Relaxed structures: Ti5Co7

Films of Ti5Co7 with (10-10) faces were cut to different thicknesses. Each has the bulk's composition, and bare surfaces. The in-plane lattice was held at the bulk's, and all atoms relaxed.

Ti5Co7 (P-3m1), spin-polarized, relaxed in r2SCAN (doubtful):
{"group": "P-3m1", "cell": {"a": 4.833, "c": 7.605}, "sites": [["Co", "1b", 0, 0, 0.5], ["Co", "6i", 0.1723, 0.3446, 0.7459], ["Ti", "1a", 0, 0, 0], ["Ti", "2d", "1/3", "2/3", 0.0646], ["Ti", "2d", "1/3", "2/3", 0.4453]]}

The (10-10) surface of Ti5Co7 (P-3m1), 4.1 Å film, spin-polarized, relaxed in PBEsol:
12
Lattice="4.7605 0 0 0 7.4944 0 0 0 15.8288" pbc="T T F"
Co 2.38 1.927 6.458
Ti 0 0.524 6.617
Ti 0 3.438 6.684
Co 1.127 5.637 7.38
Co 3.634 5.637 7.38
Ti 2.38 0 7.914
Co 2.38 3.747 7.914
Co 1.127 1.857 8.449
Co 3.634 1.857 8.449
Ti 0 4.056 9.145
Ti 0 6.971 9.212
Co 2.38 5.568 9.371

The (10-10) surface of Ti5Co7 (P-3m1), 4.1 Å film, spin-polarized, relaxed in r2SCAN (doubtful):
12
Lattice="4.8343 0 0 0 7.6047 0 0 0 15.8288" pbc="T T F"
Co 2.417 1.889 6.408
Ti 0 0.269 6.555
Ti 0 3.196 6.668
Co 1.139 5.604 7.267
Co 3.696 5.604 7.267
Ti 2.417 0 7.914
Co 2.417 3.802 7.914
Co 1.139 2.001 8.562
Co 3.696 2.001 8.562
Ti 0 4.409 9.161
Ti 0 7.336 9.274
Co 2.417 5.716 9.421

The (10-10) surface of Ti5Co7 (P-3m1), 8.2 Å film, spin-polarized, relaxed in PBEsol:
24
Lattice="4.7605 0 0 0 7.4944 0 0 0 19.9516" pbc="T T F"
Co 2.38 1.869 6.485
Ti 0 0.519 6.584
Ti 0 3.348 6.824
Co 1.102 5.587 7.389
Co 3.658 5.587 7.389
Ti 2.38 7.471 7.729
Co 2.38 3.738 7.902
Co 1.157 1.845 8.585
Co 3.604 1.845 8.585
Ti 0 7.012 9.306
Ti 0 4.193 9.402
Co 2.38 5.583 9.362
Ti 2.38 3.301 10.549
Ti 2.38 0.482 10.645
Co 0 1.911 10.589
Co 1.224 5.65 11.367
Co 3.537 5.65 11.367
Co 0 3.757 12.049
Ti 0 0.023 12.223
Co 1.278 1.908 12.563
Co 3.483 1.908 12.563
Ti 2.38 4.147 13.128
Ti 2.38 6.975 13.367
Co 0 5.625 13.466

The (10-10) surface of Ti5Co7 (P-3m1), 8.2 Å film, spin-polarized, relaxed in r2SCAN (doubtful):
24
Lattice="4.8343 0 0 0 7.6047 0 0 0 19.9516" pbc="T T F"
Co 2.417 1.888 6.414
Ti 0 0.354 6.451
Ti 0 3.291 6.741
Co 1.134 5.588 7.239
Co 3.7 5.588 7.239
Ti 2.417 7.56 7.715
Co 2.417 3.737 7.85
Co 1.153 1.866 8.584
Co 3.681 1.866 8.584
Co 2.417 5.641 9.327
Ti 0 7.156 9.312
Ti 0 4.281 9.355
Ti 2.417 0.449 10.64
Co 0 1.964 10.625
Ti 2.417 3.324 10.596
Co 1.264 5.738 11.368
Co 3.57 5.738 11.368
Co 0 3.867 12.102
Ti 0 0.045 12.237
Co 1.283 2.017 12.713
Co 3.551 2.017 12.713
Ti 2.417 4.314 13.211
Co 0 5.717 13.537
Ti 2.417 7.25 13.501

The (10-10) surface of Ti5Co7 (P-3m1), 12.4 Å film, spin-polarized, relaxed in PBEsol:
36
Lattice="4.7605 0 0 0 7.4944 0 0 0 24.0744" pbc="T T F"
Co 2.38 1.914 6.497
Ti 0 0.576 6.574
Ti 0 3.378 6.834
Co 1.108 5.579 7.376
Co 3.652 5.579 7.376
Ti 2.38 7.48 7.672
Co 2.38 3.744 7.975
Co 1.163 1.847 8.605
Co 3.597 1.847 8.605
Ti 0 6.974 9.236
Ti 0 4.169 9.434
Co 2.38 5.626 9.363
Ti 2.38 0.498 10.58
Co 0 1.887 10.606
Ti 2.38 3.298 10.682
Co 1.236 5.613 11.363
Co 3.525 5.613 11.363
Ti 0 0 12.037
Co 0 3.747 12.037
Co 1.236 1.882 12.711
Co 3.525 1.882 12.711
Ti 2.38 4.196 13.392
Co 0 5.608 13.469
Ti 2.38 6.997 13.495
Ti 0 3.326 14.64
Co 2.38 1.868 14.711
Ti 0 0.521 14.838
Co 1.163 5.647 15.469
Co 3.597 5.647 15.469
Co 2.38 3.75 16.1
Ti 2.38 0.015 16.403
Co 1.108 1.916 16.699
Co 3.652 1.916 16.699
Ti 0 4.117 17.24
Ti 0 6.918 17.501
Co 2.38 5.58 17.577

The (10-10) surface of Ti5Co7 (P-3m1), 12.4 Å film, spin-polarized, relaxed in r2SCAN (doubtful):
36
Lattice="4.8343 0 0 0 7.6047 0 0 0 24.0744" pbc="T T F"
Ti 0 0.433 6.379
Co 2.417 2.005 6.406
Ti 0 3.359 6.742
Co 1.135 5.618 7.213
Co 3.699 5.618 7.213
Ti 2.417 0.014 7.595
Co 2.417 3.798 7.916
Co 1.159 1.9 8.567
Co 3.675 1.9 8.567
Ti 0 7.152 9.169
Co 2.417 5.74 9.322
Ti 0 4.267 9.396
Ti 2.417 0.488 10.548
Co 0 1.935 10.608
Ti 2.417 3.358 10.658
Co 1.262 5.683 11.335
Co 3.572 5.683 11.335
Ti 0 0 12.037
Co 0 3.802 12.037
Co 1.262 1.922 12.739
Co 3.572 1.922 12.739
Ti 2.417 4.246 13.416
Co 0 5.669 13.466
Ti 2.417 7.117 13.527
Ti 0 3.338 14.679
Co 2.417 1.865 14.752
Ti 0 0.453 14.906
Co 1.159 5.705 15.508
Co 3.675 5.705 15.508
Co 2.417 3.806 16.158
Ti 2.417 7.591 16.479
Co 1.135 1.986 16.862
Co 3.699 1.986 16.862
Ti 0 4.246 17.332
Co 2.417 5.6 17.669
Ti 0 7.171 17.695
